Relaxed structures: Fm-3m BaF2(111) on Cm AlGa3N4(010) [wurtzite (11-20)]

7 cells of BaF2(111) on 2 of AlGa3N4(010), with [12-3] along [001]; the film is strained by +3.0% and −4.9% in the plane and +1.1% along its normal. The learned potential PET-MAD placed the film on the substrate, for up to three pairs of terminations. DFT then relaxed up to 6 Å on each side of the interface, with the rest of the substrate held and the rest of the film rigid, and the same atoms of each slab alone.

The interface (24 Al, 42 Ba, 84 F, 72 Ga and 96 N atoms), relaxed in r2SCAN+rVV10:
318
Lattice="-10.9508 0 0 -5.4764 -10.2742 0 0 0 53.76" pbc="T T F"
N -15.55 -9.629 7.37
N -10.075 -9.629 7.37
N -10.048 -4.421 7.413
N -4.573 -4.421 7.413
N -8.239 -1.91 7.426
N -2.764 -1.91 7.426
N -13.671 -7.058 7.479
N -8.196 -7.058 7.479
Ga -9.869 -7.825 7.635
Ga -4.394 -7.825 7.635
Ga -8.414 -5.245 7.62
Ga -2.938 -5.245 7.62
Ga -8.394 -0.103 7.623
Ga -2.919 -0.103 7.623
Al -9.859 -2.663 7.654
Al -4.383 -2.663 7.654
Ga -10.977 -10.272 8.939
Ga -5.502 -10.272 8.939
Ga -10.965 -5.12 8.94
Ga -5.49 -5.12 8.94
N -12.781 -9.584 8.979
N -7.306 -9.584 8.979
Al -12.762 -7.685 8.971
Al -7.287 -7.685 8.971
N -10.992 -7.071 8.989
N -5.516 -7.071 8.989
N -12.778 -4.493 8.981
N -7.302 -4.493 8.981
Ga -7.282 -2.554 8.95
Ga -1.807 -2.554 8.95
N -10.915 -1.951 9.004
N -5.44 -1.951 9.004
Ga -13.69 -10.26 10.596
Ga -8.214 -10.26 10.596
N -15.528 -9.641 10.559
N -10.052 -9.641 10.559
Ga -10.033 -7.693 10.597
Ga -4.557 -7.693 10.597
N -13.644 -7.101 10.578
N -8.168 -7.101 10.578
Ga -8.221 -5.138 10.59
Ga -2.745 -5.138 10.59
N -10.043 -4.46 10.565
N -4.568 -4.46 10.565
Al -10.03 -2.558 10.596
Al -4.554 -2.558 10.596
N -8.238 -1.939 10.572
N -2.763 -1.939 10.572
N -12.769 -9.585 12.153
N -7.293 -9.585 12.153
Al -12.774 -7.687 12.153
Al -7.298 -7.687 12.153
N -10.986 -7.069 12.153
N -5.511 -7.069 12.153
Ga -10.942 -5.117 12.153
Ga -5.466 -5.117 12.153
N -12.775 -4.5 12.153
N -7.3 -4.5 12.153
Ga -7.299 -2.556 12.153
Ga -1.824 -2.556 12.153
N -10.91 -1.962 12.153
N -5.435 -1.962 12.153
Ga -5.476 -0.001 12.153
Ga 0 -0.001 12.153
Ga -13.68 -10.254 13.734
Ga -8.204 -10.254 13.734
N -15.513 -9.637 13.734
N -10.038 -9.637 13.734
Ga -10.037 -7.693 13.734
Ga -4.562 -7.693 13.734
N -13.648 -7.099 13.734
N -8.173 -7.099 13.734
Ga -8.214 -5.138 13.734
Ga -2.738 -5.138 13.734
N -10.03 -4.448 13.734
N -4.555 -4.448 13.734
Al -10.036 -2.55 13.734
Al -4.56 -2.55 13.734
N -8.248 -1.932 13.734
N -2.773 -1.932 13.734
N -12.769 -9.585 15.315
N -7.293 -9.585 15.315
Al -12.774 -7.687 15.315
Al -7.298 -7.687 15.315
N -10.986 -7.069 15.315
N -5.511 -7.069 15.315
Ga -10.942 -5.117 15.315
Ga -5.466 -5.117 15.315
N -12.775 -4.5 15.315
N -7.3 -4.5 15.315
Ga -7.299 -2.556 15.315
Ga -1.824 -2.556 15.315
N -10.91 -1.962 15.315
N -5.435 -1.962 15.315
Ga -5.476 -0.001 15.315
Ga 0 -0.001 15.315
Ga -13.68 -10.254 16.895
Ga -8.204 -10.254 16.895
N -15.513 -9.637 16.895
N -10.038 -9.637 16.895
Ga -10.037 -7.693 16.895
Ga -4.562 -7.693 16.895
N -13.648 -7.099 16.895
N -8.173 -7.099 16.895
Ga -8.214 -5.138 16.895
Ga -2.738 -5.138 16.895
N -10.03 -4.448 16.895
N -4.555 -4.448 16.895
Al -10.036 -2.55 16.895
Al -4.56 -2.55 16.895
N -8.248 -1.932 16.895
N -2.773 -1.932 16.895
N -12.769 -9.585 18.476
N -7.293 -9.585 18.476
Al -12.774 -7.687 18.476
Al -7.298 -7.687 18.476
N -10.986 -7.069 18.476
N -5.511 -7.069 18.476
Ga -10.942 -5.117 18.476
Ga -5.466 -5.117 18.476
N -12.775 -4.5 18.476
N -7.3 -4.5 18.476
Ga -7.299 -2.556 18.476
Ga -1.824 -2.556 18.476
N -10.91 -1.962 18.476
N -5.435 -1.962 18.476
Ga -5.476 -0.001 18.476
Ga 0 -0.001 18.476
N -10.033 -9.638 20.046
N -8.178 -7.097 20.047
N -10.027 -4.446 20.049
N -8.249 -1.921 20.044
Ga -8.2 -10.255 20.056
Ga -13.68 -10.239 20.066
N -15.512 -9.632 20.052
Ga -10.04 -7.696 20.056
Ga -4.564 -7.69 20.062
N -13.654 -7.095 20.054
Ga -8.21 -5.143 20.057
Ga -2.741 -5.137 20.067
N -4.558 -4.453 20.065
Al -4.555 -2.553 20.055
Al -10.039 -2.543 20.057
N -2.769 -1.934 20.054
Ga -16.417 -10.265 21.634
N -12.766 -9.584 21.648
N -7.29 -9.598 21.624
Al -12.779 -7.679 21.635
Al -7.29 -7.698 21.616
N -10.984 -7.068 21.63
N -5.502 -7.066 21.641
Ga -10.964 -5.119 21.593
Ga -5.471 -5.122 21.641
N -7.307 -4.498 21.642
Ga -7.296 -2.554 21.589
Ga -1.824 -2.556 21.629
N -10.914 -1.955 21.63
N -5.432 -1.972 21.632
Ga -5.476 -0.005 21.613
N -12.8 -4.503 21.663
Ga -8.21 -10.252 23.243
N -10.038 -9.652 23.19
N -15.47 -9.6 23.209
Ga -10.021 -7.719 23.237
N -13.661 -7.077 23.227
N -8.185 -7.105 23.173
Ga -8.26 -5.169 23.222
N -10.042 -4.43 23.182
Al -4.552 -2.56 23.244
Al -10.043 -2.523 23.247
N -8.264 -1.903 23.183
N -2.784 -1.932 23.221
Ga -13.656 -10.22 23.288
Ga -4.577 -7.668 23.28
Ga -2.748 -5.115 23.312
N -4.57 -4.459 23.273
Ga -11.108 -5.263 24.5
Ga -7.169 -2.735 24.465
Ga -5.579 -0.101 24.638
Ga -0.098 -0.017 24.634
N -7.282 -9.589 24.742
Al -7.259 -7.767 24.675
Al -12.683 -7.747 24.679
Ga -5.648 -5.219 24.686
Ga -1.671 -2.558 24.651
N -10.961 -7.078 24.77
N -5.55 -7.069 24.824
N -7.41 -4.523 24.814
N -5.506 -1.989 24.761
N -10.874 -1.874 24.777
N -12.753 -9.585 24.881
N -12.738 -4.433 24.869
F -9.976 -10.042 26.185
F -8.193 -7.428 26.152
F -13.197 -7.064 26.241
F -2.463 -2.033 26.408
F -15.963 -9.548 26.48
F -5.294 -4.789 26.593
F -9.648 -3.52 27.104
Ba -8.987 -1.103 27.388
Ba -7.52 -9.847 27.456
Ba -4.39 -7.095 27.496
Ba -7.961 -5.252 27.503
Ba -4.788 -2.41 27.478
Ba -11.196 -8.287 27.559
Ba -12.029 -3.985 27.612
F -7.178 -2.812 28.32
F -13.587 -8.985 28.403
F -10.455 -5.992 28.398
F -11.393 -1.499 28.434
F -6.734 -7.481 28.499
F -3.433 -4.557 28.497
F -4.356 -0.055 28.662
F -8.886 -1.034 30.113
F -7.32 -9.814 30.231
F -11.227 -8.288 30.218
F -4.202 -6.938 30.181
F -8.058 -5.342 30.192
F -11.988 -3.955 30.245
F -4.924 -2.497 30.214
Ba -13.609 -8.88 31.108
Ba -6.583 -7.403 31.144
Ba -10.454 -5.913 31.145
Ba -3.448 -4.484 31.139
Ba -7.331 -2.96 31.106
Ba -11.267 -1.509 31.119
Ba -4.214 -0.056 31.196
F -5.049 -9.379 32.063
F -8.96 -7.912 32.063
F -12.871 -6.444 32.063
F -5.831 -4.976 32.063
F -9.742 -3.508 32.063
F -2.702 -2.041 32.063
F -6.613 -0.573 32.063
F -13.572 -8.845 33.816
F -6.532 -7.377 33.816
F -10.442 -5.91 33.816
F -3.402 -4.442 33.816
F -7.313 -2.974 33.816
F -11.224 -1.506 33.816
F -4.184 -0.038 33.816
Ba -5.008 -9.357 34.737
Ba -8.919 -7.889 34.737
Ba -12.83 -6.422 34.737
Ba -5.79 -4.954 34.737
Ba -9.701 -3.486 34.737
Ba -2.661 -2.018 34.737
Ba -6.572 -0.551 34.737
F -7.396 -9.869 35.657
F -11.306 -8.401 35.657
F -4.267 -6.933 35.657
F -8.177 -5.465 35.657
F -12.088 -3.998 35.657
F -5.048 -2.53 35.657
F -8.959 -1.062 35.657
F -15.918 -9.334 37.41
F -8.878 -7.867 37.41
F -12.789 -6.399 37.41
F -5.749 -4.931 37.41
F -9.66 -3.463 37.41
F -2.62 -1.996 37.41
F -6.531 -0.528 37.41
Ba -7.355 -9.847 38.331
Ba -11.266 -8.379 38.331
Ba -4.226 -6.911 38.331
Ba -8.137 -5.443 38.331
Ba -12.048 -3.975 38.331
Ba -5.008 -2.508 38.331
Ba -8.919 -1.04 38.331
F -13.653 -8.89 39.25
F -6.613 -7.422 39.25
F -10.524 -5.955 39.25
F -3.484 -4.487 39.25
F -7.395 -3.019 39.25
F -11.306 -1.552 39.25
F -4.266 -0.084 39.25
F -7.314 -9.823 41.003
F -11.225 -8.356 41.003
F -4.185 -6.888 41.003
F -8.096 -5.42 41.003
F -12.007 -3.953 41.003
F -4.967 -2.485 41.003
F -8.878 -1.017 41.003
Ba -13.625 -8.874 41.935
Ba -6.585 -7.406 41.935
Ba -10.496 -5.939 41.935
Ba -3.456 -4.471 41.935
Ba -7.367 -3.003 41.935
Ba -11.277 -1.535 41.935
Ba -4.237 -0.068 41.935
F -5.063 -9.393 42.873
F -8.974 -7.925 42.873
F -12.885 -6.457 42.873
F -5.845 -4.99 42.873
F -9.756 -3.522 42.873
F -2.716 -2.054 42.873
F -6.627 -0.586 42.873
F -13.589 -8.856 44.585
F -6.55 -7.389 44.585
F -10.46 -5.921 44.585
F -3.421 -4.453 44.585
F -7.331 -2.986 44.585
F -11.242 -1.518 44.585
F -4.202 -0.05 44.585
Ba -5.027 -9.368 45.526
Ba -8.938 -7.9 45.526
Ba -12.849 -6.433 45.526
Ba -5.809 -4.965 45.526
Ba -9.72 -3.497 45.526
Ba -2.68 -2.029 45.526
Ba -6.59 -0.561 45.526
F -7.404 -9.877 46.388
F -11.315 -8.409 46.388
F -4.275 -6.942 46.388
F -8.186 -5.474 46.388
F -12.097 -4.006 46.388
F -5.057 -2.538 46.388
F -8.968 -1.071 46.388

The strained slab of Fm-3m BaF2(111) alone (42 Ba and 84 F atoms), relaxed in r2SCAN+rVV10:
126
Lattice="-10.9508 0 0 -5.4764 -10.2742 0 0 0 33.6" pbc="T T F"
F -15.914 -9.326 6.949
F -12.785 -6.39 6.95
F -5.746 -4.924 6.947
F -2.616 -1.987 6.949
F -8.875 -7.859 6.95
F -9.656 -3.456 6.95
F -6.527 -0.517 6.95
Ba -7.345 -9.831 7.809
Ba -11.257 -8.364 7.809
Ba -4.217 -6.895 7.806
Ba -8.128 -5.43 7.809
Ba -12.038 -3.96 7.806
Ba -4.999 -2.492 7.807
Ba -8.908 -1.025 7.809
F -13.643 -8.881 8.747
F -6.603 -7.412 8.748
F -10.512 -5.944 8.748
F -3.474 -4.475 8.746
F -7.382 -3.009 8.746
F -11.294 -1.541 8.747
F -4.253 -0.073 8.748
F -7.307 -9.809 10.459
F -11.219 -8.341 10.46
F -4.178 -6.874 10.458
F -8.09 -5.406 10.46
F -12.001 -3.938 10.459
F -4.961 -2.47 10.46
F -8.87 -1.005 10.46
Ba -13.613 -8.859 11.399
Ba -6.572 -7.393 11.398
Ba -10.483 -5.924 11.398
Ba -3.444 -4.457 11.396
Ba -7.355 -2.987 11.398
Ba -11.265 -1.523 11.398
Ba -4.224 -0.053 11.398
F -5.056 -9.38 12.329
F -8.966 -7.912 12.329
F -12.877 -6.444 12.329
F -5.837 -4.976 12.329
F -9.748 -3.509 12.329
F -2.708 -2.041 12.329
F -6.619 -0.573 12.329
F -13.578 -8.845 14.082
F -6.538 -7.378 14.082
F -10.449 -5.91 14.082
F -3.409 -4.442 14.082
F -7.32 -2.974 14.082
F -11.231 -1.506 14.082
F -4.191 -0.039 14.082
Ba -5.015 -9.357 15.002
Ba -8.926 -7.89 15.002
Ba -12.837 -6.422 15.002
Ba -5.797 -4.954 15.002
Ba -9.707 -3.486 15.002
Ba -2.667 -2.019 15.002
Ba -6.578 -0.551 15.002
F -7.402 -9.869 15.922
F -11.313 -8.401 15.922
F -4.273 -6.934 15.922
F -8.184 -5.466 15.922
F -12.095 -3.998 15.922
F -5.055 -2.53 15.922
F -8.966 -1.062 15.922
F -15.925 -9.335 17.675
F -8.885 -7.867 17.675
F -12.796 -6.399 17.675
F -5.756 -4.931 17.675
F -9.666 -3.463 17.675
F -2.627 -1.996 17.675
F -6.537 -0.528 17.675
Ba -7.362 -9.847 18.596
Ba -11.272 -8.379 18.596
Ba -4.232 -6.911 18.596
Ba -8.143 -5.444 18.596
Ba -12.054 -3.976 18.596
Ba -5.014 -2.508 18.596
Ba -8.925 -1.04 18.596
F -13.66 -8.89 19.515
F -6.62 -7.423 19.515
F -10.531 -5.955 19.515
F -3.491 -4.487 19.515
F -7.402 -3.019 19.515
F -11.312 -1.552 19.515
F -4.272 -0.084 19.515
F -7.32 -9.824 21.268
F -11.231 -8.356 21.268
F -4.191 -6.888 21.268
F -8.102 -5.42 21.268
F -12.013 -3.953 21.268
F -4.973 -2.485 21.268
F -8.884 -1.017 21.268
Ba -13.631 -8.874 22.2
Ba -6.591 -7.407 22.2
Ba -10.502 -5.939 22.2
Ba -3.462 -4.471 22.2
Ba -7.373 -3.003 22.2
Ba -11.284 -1.536 22.2
Ba -4.244 -0.068 22.2
F -5.069 -9.393 23.138
F -8.98 -7.926 23.138
F -12.891 -6.458 23.138
F -5.851 -4.99 23.138
F -9.762 -3.522 23.138
F -2.722 -2.054 23.138
F -6.633 -0.587 23.138
F -13.596 -8.857 24.85
F -6.556 -7.389 24.85
F -10.467 -5.921 24.85
F -3.427 -4.454 24.85
F -7.338 -2.986 24.85
F -11.249 -1.518 24.85
F -4.209 -0.05 24.85
Ba -5.033 -9.368 25.791
Ba -8.944 -7.901 25.791
Ba -12.855 -6.433 25.791
Ba -5.815 -4.965 25.791
Ba -9.726 -3.497 25.791
Ba -2.686 -2.03 25.791
Ba -6.597 -0.562 25.791
F -7.411 -9.877 26.653
F -11.322 -8.41 26.653
F -4.282 -6.942 26.653
F -8.193 -5.474 26.653
F -12.103 -4.006 26.653
F -5.063 -2.539 26.653
F -8.974 -1.071 26.653
